Relaxed structures: P-3m1 CaZn2P2(0001) on P63/mmc MoTe2(0001)

3 cells of CaZn2P2(0001) on 4 of MoTe2(0001), with [01-10] along [11-20]; the film is strained by +2.3% and +2.3% in the plane and −1.1% along its normal. The learned potential PET-MAD placed the film on the substrate, for up to three pairs of terminations. DFT then relaxed up to 6 Å on each side of the interface, with the rest of the substrate held and the rest of the film rigid, and the same atoms of each slab alone.

The strained slab of P-3m1 CaZn2P2(0001) alone (12 Ca, 24 P and 24 Zn atoms), relaxed in r2SCAN+rVV10:
60
Lattice="7.0916 0 0 -3.5458 6.1415 0 0 0 38.4" pbc="T T F"
Zn 2.706 0.79 6.941
Zn -0.839 2.838 6.941
Zn 2.707 4.885 6.941
P 5.069 0.79 7.269
P 1.524 2.837 7.271
P -2.022 4.884 7.271
Ca 0.342 0.788 9.159
Ca 3.888 2.836 9.159
Ca 0.342 4.881 9.157
P 2.708 0.787 10.907
P -0.838 2.835 10.907
P 2.708 4.881 10.907
Zn 5.072 0.789 11.584
Zn 1.526 2.836 11.584
Zn -2.02 4.883 11.584
Zn 2.71 0.786 13.397
Zn -0.836 2.833 13.397
Zn 2.71 4.88 13.397
P 5.073 0.787 14.079
P 1.527 2.835 14.079
P -2.018 4.882 14.079
Ca 0.345 0.788 15.847
Ca 3.891 2.835 15.847
Ca 0.345 4.882 15.847
P 2.71 0.789 17.615
P -0.836 2.836 17.615
P 2.71 4.883 17.615
Zn 5.072 0.789 18.296
Zn 1.526 2.836 18.296
Zn -2.02 4.883 18.296
Zn 2.71 0.786 20.109
Zn -0.836 2.833 20.109
Zn 2.71 4.88 20.109
P 5.073 0.787 20.791
P 1.527 2.835 20.791
P -2.018 4.882 20.791
Ca 0.345 0.788 22.558
Ca 3.891 2.835 22.558
Ca 0.345 4.882 22.558
P 2.71 0.789 24.327
P -0.836 2.836 24.327
P 2.71 4.883 24.327
Zn 5.072 0.789 25.007
Zn 1.526 2.836 25.007
Zn -2.02 4.883 25.007
Zn 2.71 0.786 26.82
Zn -0.836 2.833 26.82
Zn 2.71 4.88 26.82
P 5.074 0.787 27.5
P 1.529 2.834 27.5
P -2.017 4.881 27.5
Ca 0.347 0.789 29.245
Ca 3.893 2.837 29.245
Ca 0.347 4.884 29.245
P 2.706 0.785 31.137
P -0.84 2.832 31.137
P 2.706 4.879 31.137
Zn 5.07 0.786 31.459
Zn 1.524 2.833 31.459
Zn -2.022 4.881 31.459
